Relaxed structures from a DFT study of Al in place of Hf paired with a vacancy of O at the 180° domain wall on (010) in polar orthorhombic (Pca21) HfO2

They can include metastable forms and reference structures, such as a clean host or a free molecule. Learned potentials proposed many of the starting structures, and made any amorphous part.

The defect with the wall at one place (AlHf55O111, charge +1), relaxed in r2SCAN+rVV10:
167
Lattice="5.0433 5.2312 0 -5.0433 5.2312 0 0.0001 0.0002 35.0619" pbc="T T T"
O -1.257 1.361 0.215
O -3.78 6.478 0.217
O 1.264 6.478 0.22
O -1.258 6.592 0.218
Hf 0.036 2.794 1.155
Hf -2.485 5.049 1.156
Hf 2.559 5.049 1.157
Hf 0.037 8.025 1.155
O -3.136 3.28 2.106
O 1.907 3.28 2.106
O -0.614 4.565 2.106
O -0.613 9.796 2.106
O -0.612 1.948 2.882
O -3.132 5.9 2.882
O 1.912 5.899 2.883
O -0.611 7.18 2.882
Hf 0.047 0.178 3.841
Hf 0.047 5.409 3.841
Hf -2.474 7.672 3.842
Hf 2.569 7.672 3.842
O -1.219 3.859 4.791
O -3.74 3.994 4.791
O 1.303 3.994 4.791
O -1.219 9.09 4.791
O 1.304 1.38 5.219
O -1.217 6.474 5.219
O 3.826 6.474 5.219
O 1.304 6.611 5.219
Hf 0.044 2.796 6.164
Hf -2.478 5.061 6.165
Hf 2.565 5.061 6.165
Hf 0.044 8.027 6.163
O -3.14 3.292 7.129
O 1.903 3.292 7.129
O -0.617 4.568 7.128
O -0.617 9.799 7.128
O -0.624 1.959 7.904
O -3.144 5.903 7.904
O 1.899 5.903 7.904
O -0.624 7.19 7.904
Hf 0.024 0.19 8.849
Hf 0.024 5.421 8.85
Hf -2.497 7.675 8.851
Hf 2.546 7.675 8.851
O 1.25 3.877 9.793
O -1.273 3.99 9.791
O 3.77 3.99 9.792
O 1.25 9.108 9.793
O 1.276 1.38 10.245
O -1.245 6.488 10.247
O 3.799 6.489 10.246
O 1.276 6.611 10.245
Hf -0.025 2.808 11.153
Hf -2.547 5.063 11.156
Hf 2.497 5.064 11.156
Hf -0.025 8.039 11.156
O -1.893 3.3 12.136
O 3.148 3.299 12.137
O 0.626 4.574 12.136
O 0.625 9.806 12.136
O 0.606 1.962 12.906
O -1.922 5.909 12.91
O 3.124 5.913 12.907
O 0.602 7.196 12.908
Hf -0.061 0.197 13.84
Hf -0.062 5.419 13.841
Hf -2.586 7.686 13.839
Hf 2.461 7.69 13.842
O 1.206 3.862 14.823
O -1.311 4.012 14.831
O 3.728 4.015 14.826
O 1.208 9.107 14.825
O -1.328 1.407 15.236
O 1.191 6.483 15.24
O -1.331 6.638 15.243
O 1.188 1.25 15.255
Hf -0.059 2.803 16.184
Hf -2.58 5.084 16.175
Hf 2.457 5.08 16.162
Hf -0.066 8.047 16.153
O -1.892 3.329 17.182
O 3.159 3.336 17.201
O 0.618 4.566 17.166
O 0.632 9.786 17.2
O -1.94 5.941 17.916
O 3.139 5.936 17.881
O 0.597 7.187 17.893
O 0.608 1.961 17.958
Hf -0.079 5.448 18.843
Hf 2.397 7.688 18.825
Hf -0.087 0.197 18.864
Hf -2.587 7.719 18.876
O 1.183 3.902 19.825
O -1.342 4.043 19.843
O 3.71 4.071 19.901
O 1.182 9.096 19.896
O -1.386 1.441 20.19
O 1.175 6.435 20.247
O -1.34 6.676 20.232
O 1.135 1.291 20.404
Hf -0.163 2.874 21.039
Hf -0.046 8.02 21.244
Hf -2.628 5.081 21.27
Hf 2.5 5.105 21.261
O -1.817 3.352 22.22
O -1.832 8.553 22.227
O 0.767 4.259 22.32
O -4.346 4.532 22.36
O -1.772 6 22.843
O 3.544 5.99 22.84
O 0.817 6.991 22.798
Al 4.917 5.19 23.859
Hf -0.034 5.338 23.879
Hf 2.523 7.619 23.91
Hf -2.442 7.709 23.954
O -3.927 6.327 24.688
O -1.3 4.011 24.825
O 3.826 4.032 24.792
O 1.249 3.73 24.875
O 1.27 8.905 24.918
O 1.198 6.341 25.197
O -1.328 6.615 25.264
O 3.692 6.611 25.314
Hf -0.096 2.771 26.213
Hf -2.642 5.043 26.166
Hf 2.513 5.05 26.238
Hf -0.011 7.976 26.242
O -1.869 3.344 27.189
O 0.666 4.521 27.185
O -1.837 8.533 27.163
O 0.629 9.783 27.153
O 0.741 1.852 27.779
O -1.845 5.911 27.859
O 3.196 5.926 27.919
O 0.703 7.136 27.899
Hf -0.027 0.153 28.905
Hf -0.031 5.378 28.884
Hf -2.535 7.653 28.875
Hf 2.503 7.671 28.915
O 1.226 3.817 29.823
O -1.295 3.995 29.843
O 3.75 3.99 29.829
O 1.224 9.067 29.829
O -3.806 6.459 30.219
O -1.285 6.605 30.238
O -1.271 1.374 30.254
O 1.24 6.453 30.252
Hf -0.026 2.787 31.228
Hf 2.489 5.043 31.223
Hf -2.556 5.052 31.227
Hf -0.034 8.009 31.225
O -1.891 3.279 32.167
O 3.153 3.273 32.166
O 0.634 4.558 32.166
O 0.628 9.791 32.16
O 0.655 1.935 32.932
O -1.871 5.897 32.934
O 3.168 5.896 32.933
O 0.646 7.173 32.939
Hf -0.008 0.173 33.909
Hf -0.005 5.406 33.912
Hf -2.527 7.663 33.913
Hf 2.515 7.663 33.91
O -1.23 3.86 34.828
O -3.752 3.98 34.826
O 1.292 3.979 34.827
O -1.23 9.091 34.828

The defect with the wall at one place (AlHf55O111, charge +1), relaxed in r2SCAN+rVV10:
167
Lattice="5.0433 5.2312 0 -5.0433 5.2312 0 0.0001 0.0002 35.0619" pbc="T T T"
O -1.215 1.381 0.235
O -3.737 6.489 0.237
O 1.306 6.489 0.238
O -1.215 6.611 0.236
Hf 0.086 2.809 1.144
Hf -2.435 5.064 1.147
Hf 2.609 5.064 1.147
Hf 0.087 8.039 1.147
O -3.087 3.3 2.128
O 1.955 3.301 2.127
O -0.565 4.574 2.127
O -0.563 9.806 2.127
O -0.544 1.962 2.897
O -3.062 5.914 2.898
O 1.983 5.91 2.901
O -0.54 7.196 2.899
Hf 0.123 0.198 3.831
Hf 0.124 5.42 3.832
Hf -2.4 7.691 3.833
Hf 2.648 7.687 3.831
O -1.145 3.862 4.814
O -3.666 4.015 4.817
O 1.373 4.013 4.822
O -1.146 9.108 4.816
O -1.127 1.251 5.246
O -1.13 6.484 5.231
O -3.653 6.639 5.227
O 1.393 6.638 5.234
Hf 0.127 8.047 6.144
Hf 0.121 2.804 6.175
Hf -2.396 5.081 6.154
Hf 2.641 5.084 6.166
O -3.099 3.337 7.191
O 1.953 3.33 7.173
O -0.557 4.566 7.157
O -0.571 9.786 7.191
O -0.548 1.961 7.949
O -3.078 5.937 7.872
O 2.001 5.942 7.907
O -0.536 7.188 7.884
Hf 0.141 5.448 8.834
Hf -2.335 7.689 8.816
Hf 0.148 0.198 8.856
Hf -2.395 2.488 8.867
O -1.122 3.903 9.816
O 1.403 4.044 9.834
O -3.648 4.072 9.893
O -1.12 9.096 9.888
O -1.113 6.435 10.237
O -3.595 6.674 10.18
O 1.401 6.677 10.223
O -1.074 1.291 10.395
Hf 0.225 2.875 11.03
Hf 0.107 8.02 11.236
Hf -2.438 5.105 11.251
Hf 2.689 5.082 11.262
O -3.152 3.324 12.219
O 1.875 3.355 12.213
O -0.708 4.258 12.311
O -0.639 9.764 12.355
O -3.486 5.994 12.828
O 1.829 6.003 12.831
O -0.761 6.99 12.788
Al -4.853 5.196 13.85
Hf 0.093 5.338 13.87
Hf -2.465 7.62 13.902
Hf 2.501 7.71 13.945
O 3.982 6.322 14.68
O -3.768 4.033 14.782
O 1.36 4.012 14.817
O -1.189 3.727 14.865
O -1.213 8.9 14.915
O -1.14 6.339 15.187
O -3.636 6.61 15.302
O 1.386 6.616 15.254
Hf 0.156 2.773 16.208
Hf 2.704 5.045 16.156
Hf -2.455 5.051 16.229
Hf 0.071 7.976 16.234
O -0.569 9.783 17.145
O -3.146 3.302 17.154
O 1.927 3.343 17.18
O -0.607 4.521 17.176
O -0.681 1.852 17.772
O 1.905 5.912 17.848
O -3.138 5.928 17.908
O -0.644 7.135 17.89
Hf 0.086 0.153 18.896
Hf 0.092 5.379 18.875
Hf -2.442 7.671 18.907
Hf 2.595 7.654 18.866
O -1.165 3.818 19.814
O -3.689 3.991 19.82
O 1.355 3.996 19.834
O -1.163 9.067 19.82
O -1.177 1.228 20.211
O -1.179 6.454 20.243
O -3.711 6.606 20.245
O 1.346 6.606 20.229
Hf 0.087 2.788 21.219
Hf -2.429 5.044 21.214
Hf 2.616 5.053 21.218
Hf 0.095 8.009 21.216
O -3.092 3.273 22.157
O 1.953 3.28 22.158
O -0.573 4.559 22.157
O -0.567 9.792 22.151
O -0.594 1.935 22.923
O -3.107 5.896 22.924
O 1.932 5.897 22.925
O -0.585 7.173 22.931
Hf 0.069 0.174 23.9
Hf 0.066 5.406 23.903
Hf -2.454 7.663 23.901
Hf 2.588 7.663 23.904
O 1.291 3.861 24.819
O -1.231 3.98 24.818
O 3.813 3.981 24.817
O 1.291 9.092 24.819
O -1.202 1.248 25.27
O -1.203 6.479 25.273
O -3.725 6.593 25.268
O 1.319 6.593 25.271
Hf 0.025 2.794 26.208
Hf -2.498 5.05 26.21
Hf 2.546 5.05 26.209
Hf 0.024 8.026 26.208
O -1.846 3.281 27.159
O -4.369 4.566 27.159
O 0.675 4.566 27.159
O -1.846 8.512 27.159
O 0.673 1.949 27.935
O -1.851 5.9 27.936
O 3.193 5.901 27.935
O 0.672 7.18 27.935
Hf 0.014 0.179 28.894
Hf 0.014 5.41 28.894
Hf -2.507 7.673 28.895
Hf 2.536 7.673 28.895
O 1.28 3.86 29.844
O -1.242 3.995 29.844
O 3.801 3.995 29.844
O 1.28 9.091 29.844
O -1.243 1.381 30.272
O -3.765 6.475 30.272
O 1.278 6.475 30.272
O -1.243 6.612 30.272
Hf 0.017 2.797 31.217
Hf -2.504 5.062 31.218
Hf 2.539 5.062 31.218
Hf 0.018 8.028 31.217
O -1.842 3.292 32.182
O -4.365 4.568 32.181
O 0.679 4.569 32.181
O -1.842 8.524 32.181
O 0.685 1.96 32.957
O -1.837 5.904 32.957
O 3.206 5.904 32.957
O 0.685 7.191 32.957
Hf 0.037 0.19 33.903
Hf 0.037 5.422 33.903
Hf -2.484 7.675 33.904
Hf 2.558 7.676 33.904
O -1.188 3.878 34.845
O -3.709 3.991 34.845
O 1.334 3.991 34.844
O -1.188 9.109 34.846

The defect with the wall at one place (AlHf55O111, charge +1), relaxed in r2SCAN+rVV10:
167
Lattice="5.0433 5.2312 0 -5.0433 5.2312 0 0.0001 0.0002 35.0619" pbc="T T T"
O -1.276 1.371 0.228
O -3.799 6.485 0.229
O 1.245 6.484 0.229
O -1.276 6.603 0.228
Hf 0.02 2.801 1.152
Hf -2.502 5.057 1.153
Hf 2.541 5.057 1.153
Hf 0.02 8.033 1.152
O -3.154 3.29 2.117
O 1.89 3.29 2.117
O -0.631 4.571 2.116
O -0.632 9.802 2.117
O -0.622 1.958 2.893
O -3.142 5.905 2.893
O 1.9 5.905 2.893
O -0.622 7.189 2.893
Hf 0.035 0.185 3.838
Hf 0.035 5.418 3.838
Hf -2.486 7.679 3.839
Hf 2.557 7.679 3.839
O -1.235 3.868 4.802
O -3.756 4.001 4.802
O 1.287 4.001 4.801
O -1.234 9.098 4.803
O 1.296 1.388 5.23
O -1.225 6.48 5.23
O 3.818 6.48 5.229
O 1.296 6.619 5.23
Hf 0.032 2.803 6.158
Hf -2.491 5.068 6.161
Hf 2.553 5.069 6.162
Hf 0.031 8.033 6.162
O -3.153 3.301 7.14
O 1.891 3.3 7.137
O -0.631 4.572 7.14
O -0.631 9.803 7.14
O -0.629 1.968 7.911
O -3.153 5.908 7.917
O 1.893 5.907 7.916
O -0.632 7.197 7.916
Hf 0.016 0.2 8.845
Hf 0.018 5.425 8.848
Hf -2.509 7.677 8.847
Hf 2.543 7.684 8.849
O 1.242 3.876 9.8
O -1.275 3.992 9.807
O 3.762 3.994 9.802
O 1.243 9.122 9.803
O 3.794 6.493 10.25
O 1.27 1.387 10.267
O -1.251 6.494 10.257
O 1.271 6.623 10.252
Hf 2.487 5.07 11.147
Hf -0.037 8.052 11.137
Hf -0.031 2.811 11.169
Hf -2.553 5.074 11.16
O -1.897 3.307 12.147
O 0.613 4.583 12.13
O 3.152 3.315 12.166
O 0.624 9.803 12.163
O -1.954 5.923 12.921
O 3.125 5.917 12.888
O 0.585 7.202 12.899
O 0.597 1.974 12.962
Hf -0.078 0.198 13.85
Hf -0.07 5.45 13.829
Hf 2.407 7.681 13.812
Hf -2.579 7.712 13.862
O 1.195 3.908 14.805
O -1.331 4.034 14.819
O 3.72 4.062 14.88
O 1.193 9.101 14.873
O -1.373 1.433 15.181
O 1.188 6.437 15.234
O -1.328 6.668 15.221
O 1.149 1.295 15.391
Hf -0.151 2.875 16.02
Hf -2.617 5.079 16.25
Hf 2.513 5.101 16.245
Hf -0.035 8.019 16.224
O -1.808 3.349 17.201
O -1.823 8.55 17.209
O 0.775 4.258 17.303
O -4.339 4.53 17.337
O -1.772 5.998 17.827
O 3.548 5.986 17.829
O 0.819 6.99 17.782
Al 4.927 5.178 18.841
Hf -0.033 5.338 18.861
Hf 2.526 7.618 18.893
Hf -2.443 7.71 18.935
O -3.928 6.327 19.669
O -1.303 4.013 19.808
O 3.824 4.033 19.775
O 1.248 3.73 19.858
O 1.265 8.909 19.894
O 1.196 6.343 20.18
O -1.329 6.618 20.246
O 3.686 6.617 20.304
Hf -2.644 5.046 21.149
Hf -0.098 2.774 21.197
Hf 2.512 5.052 21.221
Hf -0.013 7.978 21.224
O -1.837 8.536 22.148
O 0.628 9.783 22.135
O -1.871 3.349 22.174
O 0.666 4.522 22.17
O 0.738 1.853 22.76
O -1.848 5.915 22.839
O 3.192 5.929 22.902
O 0.7 7.137 22.881
Hf -0.033 0.153 23.887
Hf -0.037 5.379 23.866
Hf -2.541 7.657 23.857
Hf 2.496 7.674 23.898
O 1.218 3.815 24.811
O -1.302 4.002 24.832
O 3.743 3.997 24.818
O 1.216 9.064 24.818
O -1.276 1.383 25.233
O 1.234 6.449 25.231
O -3.812 6.454 25.198
O -1.291 6.614 25.217
Hf -0.03 2.786 26.215
Hf 2.485 5.049 26.209
Hf -2.56 5.058 26.213
Hf -0.038 8.007 26.211
O -1.873 3.297 27.172
O 3.171 3.291 27.172
O 0.653 4.544 27.172
O 0.647 9.777 27.166
O 0.666 1.917 27.896
O -1.859 5.918 27.899
O 3.178 5.916 27.898
O 0.656 7.156 27.905
Hf -0.032 0.167 28.893
Hf -0.029 5.399 28.897
Hf -2.551 7.673 28.898
Hf 2.49 7.673 28.895
O 1.225 3.844 29.84
O -1.298 3.999 29.84
O 3.746 3.998 29.84
O 1.224 9.077 29.839
O -1.291 1.378 30.255
O -3.814 6.465 30.256
O 1.23 6.465 30.259
O -1.291 6.609 30.258
Hf -0.039 2.791 31.222
Hf -2.56 5.056 31.223
Hf 2.483 5.055 31.223
Hf -0.038 8.022 31.222
O -1.9 3.284 32.174
O 3.144 3.284 32.175
O 0.621 4.564 32.174
O 0.621 9.796 32.174
O 0.631 1.949 32.947
O -1.892 5.901 32.948
O 3.152 5.901 32.947
O 0.631 7.181 32.948
Hf -0.023 0.183 33.907
Hf -0.023 5.414 33.907
Hf -2.544 7.67 33.908
Hf 2.499 7.67 33.908
O -1.249 3.87 34.838
O -3.77 3.986 34.837
O 1.273 3.985 34.837
O -1.249 9.101 34.838

The defect with the wall at one place (AlHf55O111, charge +1), relaxed in r2SCAN+rVV10:
167
Lattice="5.0433 5.2312 0 -5.0433 5.2312 0 0.0001 0.0002 35.0619" pbc="T T T"
O -1.279 1.374 0.227
O -3.802 6.488 0.229
O 1.241 6.487 0.229
O -1.279 6.605 0.227
Hf 0.016 2.804 1.152
Hf -2.506 5.061 1.154
Hf 2.538 5.061 1.154
Hf 0.016 8.036 1.152
O -3.161 3.296 2.119
O 1.882 3.296 2.119
O -0.638 4.574 2.118
O 4.406 4.575 2.118
O -0.629 1.963 2.892
O -3.149 5.912 2.892
O 1.895 5.912 2.892
O -0.629 7.194 2.891
Hf 0.03 0.192 3.837
Hf 0.031 5.423 3.837
Hf -2.49 7.687 3.839
Hf 2.553 7.687 3.839
O -1.241 3.871 4.808
O -3.761 4.013 4.807
O 1.282 4.013 4.808
O -1.24 9.102 4.808
O 1.29 1.402 5.227
O -1.231 6.482 5.227
O 3.813 6.483 5.228
O 1.29 6.634 5.227
Hf 0.023 2.808 6.163
Hf -2.501 5.081 6.165
Hf 2.543 5.082 6.166
Hf 0.022 8.04 6.164
O -3.188 3.328 7.163
O 1.857 3.327 7.161
O -0.665 4.566 7.162
O 4.381 4.568 7.162
O -0.653 1.965 7.9
O -3.177 5.937 7.899
O 1.868 5.936 7.898
O -0.659 7.192 7.897
Hf 0.024 0.203 8.849
Hf 0.021 5.433 8.848
Hf -2.5 7.697 8.849
Hf 2.548 7.704 8.851
O -1.253 3.884 9.84
O -3.768 4.032 9.836
O 1.272 4.022 9.829
O -1.247 9.112 9.829
O 1.289 6.649 10.242
O 1.293 1.41 10.261
O -1.231 6.496 10.252
O 3.814 6.495 10.255
Hf 0.026 2.821 11.186
Hf -2.5 5.096 11.19
Hf 2.54 5.082 11.165
Hf 0.02 8.053 11.166
O -3.183 3.343 12.174
O 1.893 3.317 12.171
O -0.646 4.592 12.163
O 4.392 4.594 12.176
O -0.632 1.99 12.949
O 1.859 5.945 12.896
O -0.641 7.239 12.935
O -3.16 5.931 12.989
Hf 2.496 7.67 13.848
Hf 0.013 0.195 13.862
Hf 0.011 5.472 13.851
Hf -2.499 7.708 13.895
O 1.23 3.926 14.796
O -1.296 4.011 14.799
O 3.763 4.014 14.867
O 1.233 9.116 14.87
O 3.769 6.498 15.221
O -1.252 6.498 15.263
O 1.276 6.59 15.27
O 1.254 1.427 15.409
Hf -0.124 2.882 16.014
Hf -2.579 5.076 16.243
Hf 2.553 5.073 16.244
Hf 0.003 8.03 16.23
O -1.821 3.307 17.173
O -1.832 8.515 17.19
O 0.754 4.282 17.278
O -4.359 4.561 17.313
O 0.77 7.018 17.832
O 3.494 5.944 17.874
O -1.794 5.958 17.868
Al 4.931 5.167 18.856
Hf -0.025 5.334 18.874
Hf 2.527 7.604 18.901
Hf -2.429 7.686 18.938
O -3.935 6.338 19.681
O 1.26 3.73 19.841
O -1.292 3.986 19.802
O 3.833 4.008 19.778
O 1.268 8.919 19.884
O 1.206 6.345 20.197
O -1.321 6.596 20.262
O 3.694 6.598 20.314
Hf -0.08 2.755 21.185
Hf -2.629 5.027 21.156
Hf 2.52 5.039 21.223
Hf -0.003 7.971 21.224
O -1.832 8.521 22.147
O 0.637 9.773 22.137
O -1.865 3.331 22.168
O 0.668 4.51 22.162
O 0.74 1.844 22.764
O -1.847 5.899 22.848
O 3.192 5.913 22.907
O 0.7 7.129 22.885
Hf -0.027 0.144 23.889
Hf -0.03 5.369 23.864
Hf -2.535 7.646 23.859
Hf 2.502 7.664 23.897
O 1.225 3.808 24.81
O -1.296 3.992 24.83
O 3.749 3.987 24.818
O 1.223 9.057 24.817
O -1.27 1.374 25.234
O -3.806 6.447 25.2
O 1.24 6.441 25.232
O -1.284 6.603 25.219
Hf -0.025 2.779 26.213
Hf 2.491 5.042 26.209
Hf -2.553 5.05 26.213
Hf -0.033 8 26.21
O -1.868 3.291 27.172
O 0.657 4.538 27.171
O -1.868 8.515 27.171
O 0.651 9.771 27.165
O 0.669 1.913 27.897
O -1.857 5.912 27.899
O 3.181 5.911 27.898
O 0.66 7.151 27.905
Hf -0.028 0.163 28.892
Hf -0.026 5.395 28.896
Hf -2.548 7.668 28.898
Hf 2.493 7.669 28.895
O 1.227 3.841 29.839
O -1.295 3.995 29.839
O 3.748 3.995 29.839
O 1.227 9.074 29.838
O -1.289 1.375 30.255
O -3.812 6.462 30.256
O 1.232 6.463 30.259
O -1.289 6.606 30.258
Hf -0.038 2.789 31.221
Hf -2.559 5.054 31.223
Hf 2.485 5.053 31.223
Hf -0.037 8.021 31.221
O -1.899 3.282 32.174
O 3.145 3.283 32.174
O 0.621 4.564 32.174
O 0.621 9.795 32.173
O 0.631 1.949 32.947
O -1.893 5.901 32.947
O 3.151 5.902 32.947
O 0.631 7.181 32.947
Hf -0.025 0.184 33.906
Hf -0.025 5.415 33.906
Hf -2.546 7.672 33.908
Hf 2.497 7.672 33.908
O -1.252 3.873 34.839
O -3.773 3.988 34.837
O 1.27 3.988 34.837
O -1.252 9.104 34.839

The defect with the wall at one place (AlHf55O111, charge +1), relaxed in r2SCAN+rVV10:
167
Lattice="5.0433 5.2312 0 -5.0433 5.2312 0 0.0001 0.0002 35.0619" pbc="T T T"
O -1.215 1.363 0.224
O -3.738 6.477 0.226
O 1.305 6.477 0.226
O -1.215 6.595 0.224
Hf 0.082 2.795 1.15
Hf 0.082 8.026 1.15
Hf -2.44 5.051 1.152
Hf 2.603 5.051 1.152
O -3.093 3.286 2.115
O 1.95 3.286 2.115
O -0.569 4.565 2.115
O -0.569 9.796 2.115
O -0.558 1.952 2.887
O -3.078 5.903 2.888
O 1.965 5.903 2.888
O -0.558 7.184 2.887
Hf 0.104 0.182 3.835
Hf 0.104 5.413 3.835
Hf -2.417 7.678 3.837
Hf 2.626 7.678 3.837
O -1.164 3.861 4.804
O -3.684 4.004 4.804
O 1.359 4.004 4.804
O -1.164 9.092 4.804
O -1.155 1.242 5.223
O -1.155 6.473 5.223
O -3.678 6.625 5.222
O 1.366 6.624 5.223
Hf 0.101 2.8 6.16
Hf -2.422 5.073 6.163
Hf 2.622 5.072 6.163
Hf 0.1 8.031 6.162
O -3.108 3.319 7.16
O 1.934 3.319 7.159
O -0.585 4.557 7.16
O -0.584 9.789 7.159
O -0.575 1.95 7.892
O -3.093 5.93 7.892
O 1.952 5.927 7.895
O -0.572 7.183 7.893
Hf 0.11 0.197 8.845
Hf 0.111 5.421 8.846
Hf -2.411 7.696 8.848
Hf 2.636 7.693 8.845
O -1.157 3.863 9.832
O -3.678 4.024 9.835
O 1.362 4.022 9.839
O -1.158 9.106 9.833
O -1.14 6.486 10.242
O -3.664 6.646 10.239
O 1.382 6.646 10.244
O -1.138 1.253 10.255
Hf 0.11 2.81 11.189
Hf -2.408 5.087 11.172
Hf 2.63 5.091 11.183
Hf 0.116 8.052 11.162
O -3.108 3.341 12.203
O 1.944 3.334 12.185
O -0.567 4.576 12.169
O -0.578 9.799 12.197
O -3.094 5.942 12.894
O 1.98 5.949 12.922
O -0.559 7.199 12.905
O -0.563 1.973 12.961
Hf 0.114 5.462 13.85
Hf -2.367 7.693 13.838
Hf 0.122 0.206 13.87
Hf 2.628 7.724 13.884
O -1.151 3.925 14.821
O 1.375 4.043 14.833
O -3.673 4.069 14.894
O -1.148 9.116 14.876
O -3.627 6.664 15.217
O 1.377 6.67 15.245
O -1.137 6.463 15.27
O -1.106 1.316 15.393
Hf 0.197 2.898 16.042
Hf 0.088 8.042 16.228
Hf -2.461 5.112 16.267
Hf 2.666 5.092 16.264
O -3.118 3.309 17.191
O 1.909 3.329 17.185
O -0.665 4.337 17.283
O -0.604 9.807 17.289
O -3.433 5.96 17.932
O 1.862 5.981 17.884
O -0.72 7.064 17.851
Hf 0.062 5.395 18.899
Hf -2.509 7.615 18.921
Hf 2.494 7.733 18.937
Al 0.073 10.374 18.879
O -0.921 1.376 19.553
O 1.234 3.827 19.767
O -1.29 4.005 19.814
O 3.785 4.018 19.838
O 1.187 9.128 19.77
O -1.145 6.48 20.244
O 1.397 6.595 20.289
O -3.618 6.614 20.412
Hf 0.008 2.72 21.156
Hf 2.498 4.967 21.198
Hf -2.509 5.063 21.21
Hf 0.001 8.036 21.224
O -1.867 3.203 22.08
O 0.691 4.495 22.118
O -4.337 4.52 22.173
O -1.842 8.481 22.164
O 3.286 5.923 22.76
O 0.665 1.931 22.924
O -1.833 5.869 22.913
O 0.679 7.118 22.897
Hf 0.022 0.158 23.885
Hf 0.009 5.369 23.885
Hf -2.523 7.641 23.901
Hf 2.528 7.655 23.859
O 1.263 3.821 24.823
O -1.262 3.965 24.805
O 3.78 3.984 24.807
O 1.269 9.046 24.82
O -1.256 1.355 25.199
O -3.765 6.435 25.25
O 1.284 6.429 25.218
O -1.238 6.58 25.24
Hf 0.002 2.759 26.209
Hf -2.508 5.027 26.216
Hf 2.531 5.034 26.213
Hf 0.013 7.995 26.208
O -1.828 3.269 27.166
O -4.35 4.525 27.169
O 0.687 4.523 27.166
O -1.826 8.503 27.164
O 0.701 1.909 27.903
O -1.823 5.894 27.907
O 3.23 5.9 27.897
O 0.708 7.134 27.894
Hf 0.021 0.153 28.895
Hf 0.018 5.383 28.894
Hf -2.504 7.657 28.895
Hf 2.54 7.655 28.899
O 1.276 3.832 29.837
O -1.247 3.981 29.836
O 3.796 3.983 29.835
O 1.276 9.061 29.837
O -1.24 1.363 30.256
O -3.762 6.452 30.257
O 1.281 6.451 30.253
O -1.239 6.595 30.255
Hf 0.014 2.778 31.221
Hf -2.507 5.043 31.223
Hf 2.536 5.042 31.223
Hf 0.014 8.009 31.221
O -1.845 3.272 32.172
O -4.369 4.553 32.171
O 0.674 4.553 32.171
O -1.845 8.504 32.172
O 0.689 1.939 32.945
O -1.835 5.89 32.945
O 3.209 5.89 32.945
O 0.689 7.17 32.944
Hf 0.036 0.174 33.906
Hf 0.036 5.405 33.906
Hf -2.486 7.661 33.908
Hf 2.558 7.661 33.908
O -1.189 3.861 34.835
O -3.709 3.978 34.833
O 1.334 3.978 34.833
O -1.189 9.092 34.835
